Relaxed surfaces of Ba5YO6 (C2/m)

Miller indices refer to the conventional cell with roughly a = 6.7 Å, b = 11.6 Å, c = 6.7 Å, beta = 109.4°. A slab's termination, or an adsorbate's site, needn't be the most stable one. Unless it was free, the lattice is the bulk crystal's, which may come from another functional.

A (001) slab (10 Ba, 12 O and 2 Y atoms), relaxed in r2SCAN with the first 12 atoms held:
24
Lattice="6.6137 0 0 3.3069 5.7367 0 0 0 26.4976" pbc="T T F"
Y 2.211 0 10.995
Ba 5.518 1.919 10.995
Ba 2.211 3.818 10.995
O 0.298 0 12.407
O 3.174 1.654 12.362
O 6.481 4.083 12.362
Ba 4.423 0 14.091
Ba 1.116 1.898 14.091
Ba 4.423 3.839 14.091
O 1.934 0 15.775
O 5.672 1.654 15.82
O 2.365 4.083 15.82
Ba 0.026 0 7.918
Ba 3.287 1.881 7.907
Ba 6.594 3.856 7.907
O 4.073 0 9.552
O 1.274 1.615 9.562
O 4.58 4.121 9.562
Y 0.026 0 17.212
Ba 3.351 1.916 17.814
Ba 6.658 3.82 17.814
O 4.764 0 18.34
O 0.984 1.631 18.317
O 4.291 4.106 18.317

A (131) slab (20 Ba, 24 O and 4 Y atoms), relaxed in r2SCAN:
48
Lattice="8.5135 0 0 -3.3475 10.2294 0 0 0 24.5827" pbc="T T F"
Ba 0.63 5.949 7.585
Ba 2.679 0.703 8.087
Ba -0.806 2.469 8.081
Ba 4.301 4.321 8.06
Ba 2.813 9.286 8.101
O 1.578 3.613 8.378
O -1.695 5.456 8.39
O -0.254 8.314 8.393
O -3.168 9.874 8.448
O 5.196 1.665 8.504
O 3.903 6.936 8.462
Y -2.455 7.647 8.561
O 7.454 2.418 10.673
O 4.426 3.966 10.743
O -2.455 7.629 10.727
O 2.624 9.61 10.732
O 2.935 0.914 10.76
Y 5.172 1.684 10.757
Ba 1.815 3.413 10.888
Ba 0.024 0.013 10.995
Ba -1.551 5.016 10.95
Ba 3.441 6.71 10.996
Ba 0.194 8.465 10.958
O 0.971 5.916 11.532
O 5.195 1.673 13.05
Ba 2.725 0.88 13.587
Ba -0.796 2.573 13.633
Ba -2.371 7.577 13.588
Ba 2.624 9.354 13.624
Ba 4.351 4.177 13.694
O 1.74 3.623 13.839
Y 0.994 5.906 13.825
O 3.231 6.675 13.823
O -1.288 5.171 13.909
O 0.195 8.21 13.851
O -3.24 10.19 13.856
Y -3.24 10.172 16.022
O 2.263 0.654 16.12
O 0.97 5.925 16.078
O -2.527 7.945 16.134
O -0.653 2.133 16.192
O 4.588 3.976 16.205
O 3.072 9.505 16.189
Ba 1.865 3.269 16.523
Ba -1.542 5.121 16.502
Ba 3.486 6.887 16.496
Ba 0.005 8.533 16.481
Ba 5.536 1.641 16.997

A (10-1) slab (20 Ba, 24 O and 4 Y atoms), relaxed in r2SCAN:
48
Lattice="7.6084 0 0 0 11.4733 0 0 0 24.4988" pbc="T T F"
Ba 5.739 5.737 7.806
Ba 5.672 1.847 8.093
Ba 1.841 1.996 8.063
Ba 1.841 9.478 8.063
Ba 5.672 9.626 8.093
O 3.86 0 8.305
O 0.235 4.141 8.387
O 3.575 4.091 8.415
O 0.235 7.332 8.387
O 3.575 7.382 8.415
O 7.498 0 8.475
Y 1.919 5.737 8.494
Y 7.572 0 10.744
O 1.62 1.691 10.721
O 5.876 1.711 10.68
O 1.933 5.737 10.665
O 1.62 9.783 10.721
O 5.876 9.762 10.68
Ba 3.738 0 10.861
Ba 7.539 3.822 10.928
Ba 7.539 7.651 10.928
Ba 3.834 3.836 10.961
Ba 3.834 7.637 10.961
O 5.619 5.737 11.426
O 7.595 0 13.073
Ba 1.771 1.9 13.538
Ba 1.771 9.573 13.538
Ba 5.674 1.914 13.571
Ba 1.867 5.737 13.638
Ba 5.674 9.559 13.571
O 3.672 0 13.834
O 3.986 4.046 13.778
O 7.337 4.026 13.819
Y 5.642 5.737 13.755
O 3.986 7.427 13.778
O 7.337 7.448 13.819
Y 3.686 0 16.004
O 5.716 5.737 16.023
O 2.03 1.646 16.084
O 5.371 1.595 16.111
O 2.03 9.828 16.084
O 5.371 9.878 16.111
O 1.745 5.737 16.194
Ba 3.764 3.741 16.436
Ba 7.542 3.889 16.406
Ba 7.542 7.584 16.406
Ba 3.764 7.732 16.436
Ba 7.474 0 16.693

A (11-1) slab (15 Ba, 18 O and 3 Y atoms), relaxed in r2SCAN with the first 15 atoms held:
36
Lattice="6.6215 0 0 -2.2089 7.2807 0 0 0 30.4077" pbc="T T F"
Ba 1.109 0.379 12.763
Ba 0.023 4.025 12.772
O 1.259 6.328 13.294
O 2.076 2.719 13.862
Ba 4.434 1.387 14.393
Ba 3.311 5.022 14.384
O 0.168 0.356 15.322
O -0.794 3.557 15.302
Y 1.12 2.391 16.014
Ba 0.016 6.031 16.014
O 3.034 1.225 16.727
O 2.072 4.426 16.706
Ba 4.428 3.395 17.636
Ba 3.341 7.04 17.644
O 0.164 2.063 18.167
Ba 3.93 0.998 7.852
O 4.724 3.073 8.942
O 3.359 7.128 9.241
Ba -1.184 5.596 9.29
Ba 0.241 2.046 9.598
O 2.61 0.511 10.224
O 1.179 4.623 10.575
Ba 3.359 3.026 11.049
Y 2.211 6.602 11.088
O 4.193 5.461 11.843
O 5.466 1.492 11.918
O -1.271 5.721 18.698
Ba 2.202 0.803 19.469
Ba 1.033 4.311 19.511
O 3.459 3.302 20.047
O 2.39 6.575 19.971
Y 4.266 5.382 20.615
Ba 5.372 1.744 21.476
O -1.481 7.269 21.499
O -0.646 4.303 21.594
Ba -0.24 6.057 23.237
